Relaxed structures from a DFT study of the reaction Si-N + H2O → Si-OH + H-N of one molecule with one Si-N bond in silicon-rich hydrogenated amorphous silicon nitride (SiN:H) with 13% H (modelled as Si52N56H16)

They can include metastable forms, forms that only their symmetry keeps from distorting, and reference structures, such as a clean host or a free molecule. Many lattices were held, and may come from another functional. Learned potentials proposed many of the starting structures, and made any amorphous part.

A cell of the film after the reaction (18 H, 56 N, 1 O and 52 Si atoms), relaxed in r2SCAN+rVV10:
127
Lattice="10.9977 -0.0205 -0.093 -0.0211 11.4647 -0.0557 -0.0921 -0.0551 11.6884" pbc="T T T"
N 7.205 10.729 -0.068
Si 2.005 4.667 0.125
N 1.163 1.104 0.277
Si 5.132 3.675 0.308
N 2.996 8.409 0.319
Si 8.837 11.09 0.335
Si 7.388 5.558 0.779
Si 5.846 11.34 0.813
N 8.832 1.316 0.892
Si 8.809 8.134 0.855
Si 7.768 2.712 0.968
N 8.641 4.243 1.028
Si 4.586 8.516 0.978
H 4.4 2.653 1.099
N 0.94 9.909 1.217
N 5.731 5.064 1.263
Si 1.539 8.263 1.278
N 9.266 9.738 1.551
N 4.918 10.104 1.637
N 2.995 4.754 1.654
N 7.941 6.882 1.767
Si 1.063 1.535 1.948
N 0.723 3.295 2.1
Si 10.102 4.132 2.152
Si 4.424 5.705 2.187
Si 10.736 10.216 2.331
N 4.323 7.451 2.353
N 10.842 0.474 2.528
Si 9.393 1.305 2.54
N 6.876 2.576 2.515
Si 6.611 0.898 2.861
Si 2.145 3.912 2.947
N 10.157 5.706 2.92
N 1.564 7.714 2.916
Si 4.261 10.876 3.072
N 9.471 2.908 3.168
Si 8.471 6.265 3.291
N 8.219 0.426 3.379
Si 2.691 1.096 3.581
Si 3.161 8.045 3.59
H 10.919 9.568 3.638
Si 7.898 3.257 3.772
Si 0.58 6.449 3.783
H 8.294 8.471 3.82
N 7.512 4.926 3.909
N 4.552 5.331 3.856
N 1.716 5.162 4.005
N 3.529 9.639 4.02
N 5.511 0.291 4.083
N 3.009 2.769 4.055
N 8.205 7.59 4.336
Si 5.979 5.057 4.769
Si 3.147 5.617 4.828
H 5.872 8.521 4.872
Si 8.458 0.727 5.041
N 2.279 0.288 5.126
N 3.022 7.259 5.12
N 7.904 2.365 5.256
H 9.873 0.573 5.408
N 5.513 3.549 5.503
Si 6.942 7.735 5.521
Si 3.797 3.165 5.62
Si 3.093 10.298 5.566
H 9.501 9.462 5.747
N 7.455 10.976 5.679
Si 5.855 0.04 5.797
H 0.279 4.131 5.858
Si 10.741 6.307 5.92
N 6.36 6.205 6.019
H -0.038 10.541 6.034
O 10.549 4.674 6.065
H 0.662 2.088 6.186
N 3.247 4.702 6.214
H 9.41 6.772 6.322
Si 6.746 2.813 6.426
Si 1.814 1.224 6.524
N 4.556 10.591 6.458
N 2.119 9.314 6.625
Si 8.424 9.959 6.599
Si 2.373 7.629 6.665
N 6.101 1.35 6.933
N 3.242 2.128 6.915
N 7.493 8.559 6.93
N 0.849 6.992 7.155
Si 0.677 10.141 7.232
N 7.17 3.986 7.636
Si 6.274 5.502 7.638
Si 3.973 5.267 7.672
N 1.428 0.145 7.838
N 3.459 6.925 7.793
N 8.935 10.943 7.942
H 8.139 4.014 7.956
H 8.309 0.247 8.169
Si 4.589 10.493 8.242
N 10.735 9.193 8.316
Si 6.895 8.318 8.48
Si 5.629 1.113 8.576
Si 3.662 2.427 8.611
Si 0.142 7.535 8.642
N 5.258 8.932 8.729
H 9.924 6.698 8.765
N 3.473 4.109 8.873
N 6.793 6.641 8.904
Si 2.494 11.374 9.127
Si 4.051 7.737 9.17
Si 9.446 9.971 9.261
H 6.82 1.246 9.456
N 7.978 9.025 9.613
N 2.675 1.571 9.749
H 0.23 2.57 9.973
N 1.103 7.46 10.072
N 4.496 6.308 10.165
N 1.794 10.307 10.29
Si 3.713 4.798 10.439
Si 2.365 8.644 10.39
H 6.731 2.797 10.469
Si 6.142 6.537 10.6
H 9.274 6.914 10.671
Si 1.453 2.314 10.799
N 9.962 10.722 10.763
Si 7.215 9.023 11.187
N 6.497 2.845 11.454
N 9.795 7.107 11.531
N 5.768 8.118 11.463
Si 0.659 10.857 11.469
H 4.886 0.512 11.585
Si 0.476 6.71 11.55

A cell of the film after the gas was taken out (16 H, 56 N and 52 Si atoms), relaxed in r2SCAN+rVV10:
124
Lattice="10.9977 -0.0205 -0.093 -0.0211 11.4647 -0.0557 -0.0921 -0.0551 11.6884" pbc="T T T"
N 7.184 10.735 -0.059
Si 1.994 4.694 0.095
N 1.143 1.116 0.247
N 2.967 8.407 0.216
Si 5.136 3.719 0.299
Si 8.814 11.114 0.333
Si 5.811 11.36 0.791
N 8.807 1.336 0.892
Si 7.404 5.628 0.894
Si 8.779 8.162 0.949
Si 4.536 8.542 0.926
Si 7.744 2.735 0.962
N 8.624 4.263 1.046
H 4.397 2.697 1.081
Si 1.525 8.284 1.177
N 0.933 9.932 1.161
N 5.73 5.102 1.276
N 9.261 9.783 1.543
N 2.985 4.774 1.631
N 4.851 10.132 1.593
Si 1.05 1.531 1.923
N 7.987 6.933 1.987
N 0.721 3.279 2.073
Si 10.11 4.08 2.122
Si 4.409 5.738 2.179
N 4.307 7.483 2.306
Si 10.746 10.234 2.29
N 10.824 0.486 2.508
Si 9.365 1.299 2.543
N 6.844 2.587 2.501
Si 6.573 0.908 2.842
N 1.601 7.7 2.781
Si 2.142 3.911 2.922
N 10.245 5.628 2.858
Si 4.214 10.89 3.045
N 9.45 2.898 3.17
N 8.175 0.436 3.377
Si 8.663 6.184 3.425
Si 3.143 8.061 3.541
Si 2.664 1.101 3.559
Si 0.652 6.443 3.633
H -0.014 9.592 3.661
Si 7.867 3.254 3.76
N 7.507 4.924 3.893
N 4.55 5.394 3.856
N 3.008 2.773 4.021
N 1.723 5.162 3.979
N 3.499 9.646 4
N 5.46 0.31 4.055
H 6.685 8.261 4.482
Si 5.982 5.095 4.762
Si 3.127 5.64 4.814
N 8.937 7.087 4.901
Si 8.393 0.736 5.041
N 2.242 0.3 5.103
N 2.941 7.285 5.085
H 10.824 8.837 5.228
N 7.865 2.385 5.26
Si 10.625 7.394 5.347
H 9.802 0.593 5.42
N 5.488 3.591 5.484
Si 3.036 10.298 5.546
Si 3.773 3.182 5.593
Si 7.385 7.563 5.588
H 9.418 9.693 5.741
N 7.361 11.015 5.69
Si 5.773 0.071 5.774
H 10.902 10.669 5.947
N 6.414 6.214 6.035
H 0.628 2.12 6.154
N 3.217 4.712 6.186
Si 6.691 2.83 6.42
N 4.499 10.593 6.432
Si 1.776 1.253 6.493
Si 2.211 7.62 6.612
N 2.047 9.328 6.611
Si 8.347 10.059 6.639
N 6.01 1.381 6.906
N 3.209 2.148 6.887
N 0.565 7.048 6.934
N 7.582 8.553 6.972
Si 0.621 10.198 7.202
Si 3.9 5.287 7.645
Si 6.219 5.519 7.645
N 7.067 3.972 7.676
N 1.406 0.178 7.816
N 3.252 6.9 7.783
N 8.806 11.021 8.006
H 7.966 3.934 8.153
Si 4.555 10.477 8.209
H 8.169 0.304 8.277
N 10.631 9.25 8.252
Si -0.009 7.566 8.52
Si 6.883 8.301 8.492
Si 5.58 1.11 8.554
Si 3.63 2.431 8.584
H 9.757 6.77 8.697
N 5.219 8.891 8.655
N 3.467 4.113 8.855
N 6.789 6.626 8.918
Si 3.979 7.73 9.102
Si 2.466 11.388 9.097
Si 9.377 10.009 9.264
H 6.777 1.26 9.425
N 7.944 9.014 9.649
N 2.648 1.581 9.731
H 0.21 2.6 9.957
N 0.984 7.475 9.956
N 4.476 6.331 10.116
N 1.737 10.313 10.231
Si 2.287 8.643 10.297
Si 3.707 4.816 10.415
H 6.726 2.847 10.456
Si 6.119 6.562 10.619
H 9.184 6.988 10.707
Si 1.434 2.333 10.779
N 9.927 10.751 10.75
Si 7.196 9.021 11.229
N 6.483 2.864 11.439
N 5.734 8.141 11.449
Si 0.629 10.878 11.425
H 4.879 0.545 11.55
Si 0.407 6.741 11.477
N 9.722 7.115 11.569

A cell of the film with the gas or its products, at a minimum along the reaction's path (18 H, 56 N, 1 O and 52 Si atoms), relaxed in r2SCAN+rVV10:
127
Lattice="11.4863 -0.1544 0.0192 -0.1547 11.3908 0.1011 0.0189 0.1016 11.1727" pbc="T T T"
H 4.176 8.068 0.092
Si 7.403 6.91 0.217
N 4.778 5.603 0.261
Si 5.039 3.847 0.455
Si 2.108 3.243 0.572
H 7.691 5.564 0.742
N 8.957 10.485 0.823
Si 0.863 10.058 0.931
N 1.51 1.652 0.978
H 4.266 10.338 0.977
N -0.046 6.697 1.069
Si 4.752 7.16 1.112
Si 9.432 8.912 1.298
N 7.845 1.512 1.491
N 6.389 7.61 1.46
Si 10.427 5.232 1.731
N 11.094 9.025 1.716
Si 7.97 11.258 2.008
N 4.777 3.442 2.116
N 2.061 3.987 2.086
Si 4.878 10.79 2.248
N 6.554 10.312 2.308
N 1.788 10.662 2.314
H 7.442 3.886 2.409
Si 0.373 7.774 2.357
Si 1.795 0.947 2.614
H 8.232 5.47 2.575
Si 4.813 1.749 2.736
Si 6.956 8.666 2.731
N 2.019 8.012 2.782
N 8.667 8.45 2.764
Si 7.709 2.515 2.857
Si 0.56 4.224 2.896
Si 3.532 4.48 2.873
N 9.171 5.722 2.875
Si 3.414 6.898 2.91
H 8.892 -0.089 3.177
N 3.243 1.446 3.547
Si 2.326 9.59 3.545
N 4.075 9.871 3.579
N 6.306 1.891 3.662
N 9.192 2.526 3.788
Si 9.354 7.194 3.773
N 11.071 7.218 3.824
N 0.522 1.025 3.919
Si 11.038 2.354 4.058
H 9.117 3.403 4.328
N 1.174 4.986 4.342
N 6.438 8.431 4.352
N 4.054 7.266 4.47
Si 4.816 8.813 4.716
H 6.68 5.862 4.82
H 8.996 1.563 4.877
Si 2.654 4.107 4.941
Si 0.425 6.406 4.94
N 1.44 9.881 5.091
Si 6.336 1.766 5.342
Si 3.152 1.875 5.273
Si 0.928 0.053 5.387
Si 7.021 7.177 5.437
N 8.722 7.37 5.388
H 9.205 0.026 5.5
O 9.111 0.961 5.744
N 10.971 2.829 5.731
N 1.655 7.26 5.725
H 6.811 0.436 5.792
H 7.23 2.843 5.826
N 4.744 1.818 5.946
Si 3.307 6.708 5.904
N 10.705 5.831 6.107
N 2.165 0.879 6.3
N 3.195 5.03 6.258
Si 1.175 8.71 6.428
N 4.665 9.18 6.407
Si 11.263 4.293 6.703
Si 9.858 7.227 6.713
H 5.098 10.052 6.712
N 10.952 11.239 6.672
Si 10.589 1.534 6.85
N 10.955 8.549 6.912
N 6.429 7.172 7.094
Si 4.756 7.697 7.337
Si 1.915 5.128 7.446
Si 4.938 1.45 7.635
H 8.431 4.324 7.843
H 7.547 11.344 7.813
H 10.378 4.18 7.861
Si 10.838 9.999 7.927
Si 1.973 1.338 8.007
N 0.465 2.15 8.02
N 1.975 8.729 8.029
H 4.903 11.388 7.981
N 9.453 1.927 8.11
N 6.427 2.169 8.207
N 7.588 4.746 8.23
N 3.527 2.098 8.319
Si 7.47 6.479 8.335
N 9.037 7.213 8.266
Si 7.89 1.226 8.417
Si 2.348 7.094 8.623
N 2.139 4.239 8.892
N 4.953 4.554 8.936
N 4.099 7.26 8.931
Si 6.442 3.72 8.991
Si 10.779 2.253 9.24
Si 3.596 3.512 9.248
Si 1.296 9.907 9.156
N 9.602 9.934 9.237
N 1.876 0.199 9.391
Si 9.667 8.153 9.65
Si 5.053 6.109 9.773
N 6.667 6.774 9.825
N 1.269 6.456 9.908
N 10.992 3.765 10.042
N 8.084 0.952 10.102
Si 1.079 4.696 10.153
H 8.985 5.277 10.268
N 10.802 0.966 10.392
Si 9.298 11.25 10.448
Si 0.269 7.6 10.672
N 1.234 9.096 10.733
N 6.51 3.355 10.759
Si 0.92 0.673 10.869
N 3.655 3.214 10.934
Si 9.595 4.16 11.024
Si 7.906 2.363 11.134
N 8.825 7.985 11.166

A cell of the film with the gas or its products, at a minimum along the reaction's path (18 H, 56 N, 1 O and 52 Si atoms), relaxed in r2SCAN+rVV10:
127
Lattice="11.4863 -0.1544 0.0192 -0.1547 11.3908 0.1011 0.0189 0.1016 11.1727" pbc="T T T"
H 4.149 8.101 0.086
N 4.778 5.638 0.245
Si 7.403 6.942 0.187
Si 5.051 3.886 0.466
Si 2.121 3.274 0.573
H 7.686 5.596 0.711
N 8.954 10.491 0.779
Si 0.862 10.084 0.918
N 1.534 1.678 0.962
N -0.045 6.728 1.042
H 4.277 10.428 0.978
Si 4.745 7.192 1.095
Si 9.435 8.927 1.268
N 6.383 7.644 1.423
N 7.905 1.525 1.507
Si 10.448 5.251 1.715
N 11.094 9.055 1.707
Si 8.011 11.26 2.004
N 4.784 3.49 2.129
N 2.049 3.981 2.106
Si 0.372 7.8 2.336
N 6.571 10.337 2.296
N 1.794 10.695 2.298
Si 4.906 10.843 2.255
H 7.556 3.853 2.436
Si 1.823 0.986 2.606
H 8.249 5.412 2.575
N 8.665 8.458 2.732
Si 6.955 8.684 2.692
Si 4.864 1.795 2.768
N 9.179 5.734 2.83
N 2.017 8.044 2.767
Si 7.788 2.48 2.915
Si 0.533 4.214 2.908
Si 3.519 4.506 2.874
Si 3.41 6.927 2.899
H 8.802 11.239 3.243
Si 2.33 9.625 3.525
N 3.279 1.466 3.554
N 4.08 9.9 3.562
N 6.338 1.943 3.705
Si 9.345 7.188 3.733
N 11.065 7.23 3.795
N 0.556 1.075 3.896
N 9.191 2.342 3.912
Si 10.957 2.342 4.062
N 6.442 8.449 4.323
N 1.157 4.981 4.357
N 4.051 7.303 4.458
H 6.629 5.874 4.745
Si 4.821 8.846 4.699
H 8.953 2.737 4.827
Si 2.663 4.114 4.946
Si 0.425 6.43 4.915
H 7.767 9.776 5.135
N 1.427 9.926 5.072
Si 0.915 0.108 5.34
Si 3.198 1.865 5.288
N 8.698 7.335 5.34
Si 6.346 2.241 5.379
Si 6.998 7.158 5.394
H 8.967 10.658 5.585
N 10.998 2.851 5.745
H 6.668 3.668 5.657
N 1.645 7.302 5.696
O 8.083 10.356 5.847
H 7.429 1.408 5.938
Si 3.293 6.747 5.888
N 4.807 1.742 5.957
N 10.713 5.892 6.104
N 3.199 5.067 6.245
N 2.161 0.894 6.311
N 10.983 -0.024 6.443
Si 1.148 8.751 6.397
N 4.705 9.214 6.396
Si 11.264 4.361 6.679
Si 9.831 7.284 6.669
H 5.262 10.023 6.68
N 10.917 8.628 6.842
Si 10.801 1.636 6.935
N 6.415 7.155 7.055
Si 4.758 7.722 7.313
Si 1.924 5.155 7.438
H 7.717 0.015 7.675
Si 5.004 1.452 7.657
H 8.445 4.362 7.84
Si 10.779 10.084 7.838
H 10.401 4.212 7.851
H 5.133 0.012 7.959
Si 2.047 1.338 8.03
N 1.927 8.751 8.008
N 9.514 1.932 8.058
N 0.545 2.17 8.091
N 6.468 2.239 8.198
N 9.023 7.267 8.225
N 3.582 2.114 8.325
N 7.62 4.785 8.26
Si 7.468 6.514 8.31
Si 7.926 1.274 8.384
Si 2.341 7.127 8.601
N 2.165 4.269 8.884
N 4.972 4.586 8.933
N 4.093 7.291 8.907
Si 6.466 3.764 9.013
Si 1.267 9.95 9.112
Si 3.623 3.54 9.248
N 9.601 9.978 9.197
Si 10.795 2.277 9.272
N 1.909 0.208 9.396
Si 9.661 8.195 9.607
Si 5.05 6.146 9.757
N 6.659 6.82 9.796
N 1.271 6.485 9.889
N 11.009 3.793 10.037
N 8.12 1.017 10.078
Si 1.101 4.728 10.146
H 9.015 5.315 10.264
N 10.82 0.981 10.394
Si 9.302 11.277 10.424
Si 0.254 7.625 10.638
N 1.189 9.137 10.691
N 6.525 3.388 10.778
Si 0.944 0.696 10.868
N 3.671 3.25 10.937
Si 9.608 4.192 11.023
N 8.828 8.01 11.128
Si 7.925 2.394 11.154

A cell of the film with the gas or its products, at a minimum along the reaction's path (18 H, 56 N, 1 O and 52 Si atoms), relaxed in r2SCAN+rVV10:
127
Lattice="11.4863 -0.1544 0.0192 -0.1547 11.3908 0.1011 0.0189 0.1016 11.1727" pbc="T T T"
H 4.183 8.043 0.108
Si 7.403 6.878 0.228
N 4.766 5.572 0.271
Si 5.031 3.815 0.465
Si 2.098 3.224 0.589
H 7.699 5.529 0.739
N 8.954 10.473 0.828
Si 0.85 10.05 0.94
N 1.478 1.639 0.988
H 4.247 10.333 0.992
N -0.03 6.68 1.075
Si 4.75 7.127 1.125
Si 9.425 8.897 1.308
N 7.723 1.465 1.473
N 6.389 7.563 1.479
Si 10.46 5.204 1.72
N 11.088 9.003 1.724
Si 7.941 11.241 2.007
N 4.774 3.406 2.127
N 2.064 3.955 2.11
N 6.545 10.266 2.308
N 1.767 10.654 2.331
Si 4.877 10.768 2.262
H 7.369 3.854 2.379
Si 0.373 7.755 2.368
H 8.242 5.465 2.528
Si 1.784 0.941 2.631
Si 6.953 8.63 2.742
Si 4.832 1.718 2.762
Si 7.698 2.494 2.841
N 2.017 7.996 2.792
N 8.666 8.417 2.772
Si 0.564 4.168 2.934
Si 3.537 4.449 2.888
N 9.179 5.685 2.863
Si 3.408 6.874 2.923
H 8.867 -0.067 3.169
H 9.367 3.728 3.422
N 9.289 2.692 3.457
N 3.24 1.425 3.554
Si 2.32 9.574 3.552
N 4.067 9.849 3.589
N 6.324 1.861 3.692
Si 9.354 7.159 3.776
N 11.072 7.181 3.833
N 0.503 1.016 3.956
Si 10.922 2.278 3.987
N 1.176 4.948 4.375
N 6.435 8.405 4.364
N 4.053 7.243 4.479
Si 4.813 8.793 4.724
H 6.669 5.835 4.833
Si 2.662 4.079 4.962
Si 0.43 6.377 4.955
N 1.432 9.851 5.099
Si 3.168 1.841 5.277
H 9.17 0.087 5.447
Si 6.387 1.829 5.375
Si 7.016 7.149 5.446
N 8.72 7.33 5.392
Si 0.762 11.409 5.504
O 9.287 1.039 5.554
H 9.742 3.221 5.579
N 10.73 2.95 5.735
N 1.658 7.233 5.743
H 7.195 2.991 5.817
H 6.939 0.557 5.886
N 4.763 1.783 5.94
Si 3.313 6.689 5.914
N 10.715 5.828 6.14
N 2.17 0.847 6.292
N 3.202 5.01 6.275
Si 1.172 8.686 6.439
N 4.661 9.162 6.414
Si 9.851 7.216 6.725
H 5.08 10.041 6.719
N 10.969 11.193 6.708
Si 10.444 1.442 6.776
Si 11.285 4.341 6.813
N 10.956 8.522 6.93
N 6.428 7.154 7.105
Si 4.757 7.684 7.349
Si 1.952 5.122 7.48
Si 4.919 1.423 7.629
H 7.54 11.311 7.809
N 0.424 2.18 7.908
H 10.347 4.219 7.925
H 8.416 4.299 7.857
Si 1.937 1.34 7.978
N 1.978 8.719 8.038
Si 10.834 9.964 7.951
H 4.881 11.364 7.995
N 9.405 1.911 8.082
N 6.403 2.147 8.207
N 7.571 4.724 8.231
N 3.505 2.084 8.302
Si 7.464 6.457 8.345
N 9.031 7.189 8.278
Si 7.855 1.196 8.417
Si 2.353 7.091 8.643
N 2.128 4.208 8.91
N 4.934 4.534 8.94
N 4.103 7.25 8.947
Si 6.424 3.699 8.992
Si 10.763 2.234 9.178
Si 1.288 9.897 9.166
N 9.587 9.904 9.244
Si 3.588 3.479 9.26
N 1.835 0.21 9.375
Si 9.659 8.13 9.663
Si 5.046 6.085 9.785
N 6.661 6.746 9.837
N 1.262 6.44 9.911
N 10.995 3.716 10.04
N 8.065 0.92 10.095
Si 1.067 4.676 10.167
N 10.789 0.947 10.338
H 8.988 5.221 10.268
Si 9.282 11.227 10.443
Si 0.271 7.59 10.681
N 1.239 9.088 10.745
N 6.496 3.336 10.751
Si 0.893 0.667 10.865
N 3.644 3.181 10.945
Si 9.6 4.109 11.034
Si 7.874 2.325 11.136
N 8.819 7.963 11.179

A cell of the film after the reaction (18 H, 56 N, 1 O and 52 Si atoms), relaxed in r2SCAN+rVV10:
127
Lattice="11.4863 -0.1544 0.0192 -0.1547 11.3908 0.1011 0.0189 0.1016 11.1727" pbc="T T T"
H 4.148 8.047 0.12
Si 7.377 6.887 0.232
N 4.748 5.577 0.274
Si 4.999 3.819 0.47
Si 2.065 3.2 0.601
H 7.665 5.537 0.741
N 8.918 10.478 0.835
N 1.468 1.607 0.993
Si 0.84 10.021 0.953
H 4.238 10.357 0.999
N -0.05 6.651 1.087
Si 4.726 7.132 1.132
Si 9.397 8.902 1.311
N 7.735 1.494 1.484
N 6.363 7.584 1.477
Si 10.432 5.18 1.742
N 11.061 8.987 1.722
Si 7.924 11.264 2.017
N 4.715 3.417 2.126
N 1.991 3.912 2.131
H 7.297 3.897 2.28
N 6.528 10.293 2.328
N 1.749 10.636 2.339
Si 4.857 10.784 2.277
Si 0.344 7.737 2.368
H 8.201 5.499 2.513
Si 1.744 0.925 2.654
Si 6.927 8.649 2.745
Si 4.798 1.734 2.774
Si 7.645 2.571 2.826
N 1.989 7.98 2.793
N 8.639 8.439 2.78
Si 3.466 4.446 2.869
N 9.139 5.713 2.852
Si 3.376 6.861 2.921
Si 0.473 4.067 2.975
H 8.864 -0.053 3.174
H 9.28 3.857 3.483
N 3.22 1.412 3.57
N 9.168 2.831 3.555
Si 2.303 9.555 3.552
N 4.046 9.839 3.585
N 6.284 1.932 3.692
Si 9.326 7.174 3.775
N 11.045 7.182 3.836
N 0.488 0.978 3.964
Si 10.726 2.19 4.118
N 1.138 4.921 4.372
N 6.404 8.413 4.364
N 4.02 7.232 4.481
Si 4.781 8.784 4.724
H 6.654 5.853 4.826
Si 0.401 6.357 4.94
Si 2.648 4.079 4.953
H 9.453 0.257 5.132
N 1.438 9.817 5.111
O 9.67 1.182 5.322
Si 3.168 1.817 5.288
Si 6.343 2.155 5.371
Si 6.992 7.164 5.445
N 8.692 7.362 5.391
Si 0.772 11.375 5.499
H 0.727 2.89 5.742
H 6.787 3.528 5.713
N 11.186 2.869 5.802
N 1.623 7.199 5.756
H 7.29 1.169 5.919
N 4.773 1.742 5.947
Si 3.287 6.673 5.92
N 10.656 5.837 6.113
N 2.169 0.83 6.315
N 3.168 4.994 6.283
Si 1.157 8.66 6.448
N 4.623 9.151 6.414
Si 9.818 7.237 6.72
H 5.02 10.039 6.722
N 10.984 11.164 6.73
Si 10.638 1.455 6.835
Si 11.215 4.401 6.835
N 10.945 8.515 6.942
N 6.406 7.159 7.105
Si 4.732 7.676 7.351
Si 1.915 5.128 7.493
Si 4.955 1.417 7.639
H 8.293 4.301 7.701
H 7.537 11.336 7.757
H 10.242 4.183 7.894
Si 1.988 1.277 8.033
N 9.458 1.877 8.025
N 0.481 2.098 8.033
N 1.963 8.697 8.046
Si 10.834 9.946 7.981
H 4.944 11.361 8.013
N 6.431 2.181 8.185
N 3.537 2.053 8.333
N 7.562 4.739 8.257
Si 7.444 6.468 8.348
N 9.008 7.203 8.277
Si 7.883 1.216 8.374
Si 2.338 7.075 8.656
N 2.115 4.19 8.907
N 4.915 4.531 8.948
Si 6.412 3.711 9.005
N 4.086 7.248 8.953
Si 10.765 2.205 9.22
Si 1.285 9.858 9.195
Si 3.575 3.471 9.267
N 9.573 9.899 9.257
N 1.875 0.15 9.417
Si 9.642 8.123 9.674
Si 5.028 6.084 9.789
N 6.642 6.746 9.839
N 1.24 6.415 9.916
N 10.965 3.713 10.031
N 8.077 0.949 10.063
Si 1.052 4.651 10.167
H 8.982 5.25 10.274
N 10.78 0.922 10.373
Si 9.265 11.222 10.45
Si 0.25 7.56 10.697
N 6.47 3.335 10.758
N 1.234 9.045 10.768
Si 0.893 0.632 10.881
N 3.615 3.183 10.953
Si 9.576 4.123 11.031
Si 7.864 2.34 11.131
N 8.795 7.966 11.184

A cell of the film with the gas or its products, at a minimum along the reaction's path (18 H, 56 N, 1 O and 52 Si atoms), relaxed in r2SCAN+rVV10:
127
Lattice="11.4863 -0.1544 0.0192 -0.1547 11.3908 0.1011 0.0189 0.1016 11.1727" pbc="T T T"
H 4.132 7.984 0.11
N 4.763 5.524 0.25
Si 7.394 6.838 0.194
Si 5.036 3.771 0.46
Si 2.105 3.168 0.575
H 7.685 5.499 0.737
N 8.944 10.387 0.785
Si 0.848 9.979 0.921
N 1.512 1.575 0.965
N -0.059 6.618 1.05
H 4.25 10.301 0.981
Si 4.741 7.069 1.114
Si 9.421 8.819 1.271
N 6.372 7.541 1.432
N 7.897 1.417 1.493
Si 10.422 5.15 1.729
N 11.081 8.946 1.704
Si 7.995 11.155 2.01
N 4.765 3.38 2.123
N 2.032 3.879 2.106
Si 0.36 7.694 2.339
N 6.549 10.234 2.279
N 1.776 10.59 2.301
Si 4.882 10.731 2.256
H 7.526 3.754 2.419
Si 1.798 0.88 2.608
H 8.23 5.337 2.597
N 8.651 8.359 2.733
Si 6.943 8.588 2.71
Si 4.834 1.687 2.754
N 2.006 7.94 2.769
Si 7.77 2.382 2.894
Si 0.515 4.109 2.913
Si 3.503 4.4 2.874
N 9.165 5.641 2.858
Si 3.396 6.82 2.911
H 8.764 11.142 3.265
N 3.255 1.363 3.549
Si 2.312 9.521 3.531
N 4.062 9.799 3.568
N 6.32 1.823 3.672
Si 9.337 7.109 3.748
N 11.058 7.137 3.803
N 0.531 0.966 3.898
N 9.168 2.27 3.901
Si 10.939 2.234 4.066
N 6.421 8.359 4.33
N 1.142 4.883 4.358
N 4.037 7.198 4.468
Si 4.805 8.745 4.707
H 8.951 2.779 4.765
H 6.652 5.794 4.781
Si 2.644 4.017 4.946
Si 0.415 6.332 4.922
N 1.413 9.82 5.078
Si 3.173 1.772 5.278
Si 6.359 2.037 5.352
Si 6.999 7.098 5.41
N 8.699 7.285 5.359
Si 0.736 11.39 5.446
N 10.979 2.746 5.748
H 6.853 3.404 5.675
N 1.638 7.195 5.71
H 7.335 1.06 5.89
N 4.787 1.672 5.934
Si 3.292 6.643 5.904
N 10.696 5.786 6.103
N 3.185 4.96 6.249
N 2.145 0.794 6.307
Si 1.147 8.646 6.408
N 4.66 9.114 6.4
N 10.821 11.26 6.566
Si 11.251 4.257 6.681
Si 9.83 7.182 6.682
H 5.116 9.969 6.721
Si 10.789 1.528 6.939
N 10.919 8.519 6.865
N 6.412 7.083 7.071
Si 4.753 7.636 7.335
Si 1.912 5.053 7.443
Si 4.987 1.354 7.629
H 7.592 11.288 7.744
H 8.415 4.255 7.792
Si 10.787 9.981 7.849
H 10.387 4.109 7.854
Si 2.034 1.235 8.029
N 1.931 8.647 8.018
H 4.963 11.305 8
N 9.502 1.831 8.063
N 0.534 2.072 8.094
N 6.468 2.121 8.172
N 7.602 4.678 8.234
N 9.017 7.159 8.236
N 3.571 2.009 8.316
Si 7.459 6.411 8.315
Si 7.924 1.161 8.368
Si 2.339 7.022 8.612
N 2.151 4.163 8.888
N 4.958 4.471 8.929
N 4.09 7.187 8.928
Si 6.457 3.652 8.995
Si 1.268 9.846 9.121
Si 3.608 3.43 9.246
N 9.602 9.871 9.2
Si 10.785 2.181 9.274
N 1.898 0.11 9.402
Si 9.651 8.088 9.615
O 6.028 9.732 9.714
Si 5.045 6.027 9.761
N 6.659 6.668 9.811
N 1.265 6.382 9.899
N 10.996 3.694 10.044
N 8.085 0.878 10.065
Si 1.09 4.627 10.151
H 6.364 10.524 10.164
H 8.984 5.198 10.257
H 5.339 9.374 10.294
N 10.8 0.882 10.395
Si 9.295 11.162 10.425
Si 0.246 7.522 10.647
N 1.19 9.032 10.699
N 6.509 3.269 10.762
Si 0.925 0.593 10.87
N 3.654 3.136 10.934
Si 9.589 4.088 11.022
Si 7.911 2.28 11.138
N 8.821 7.902 11.134
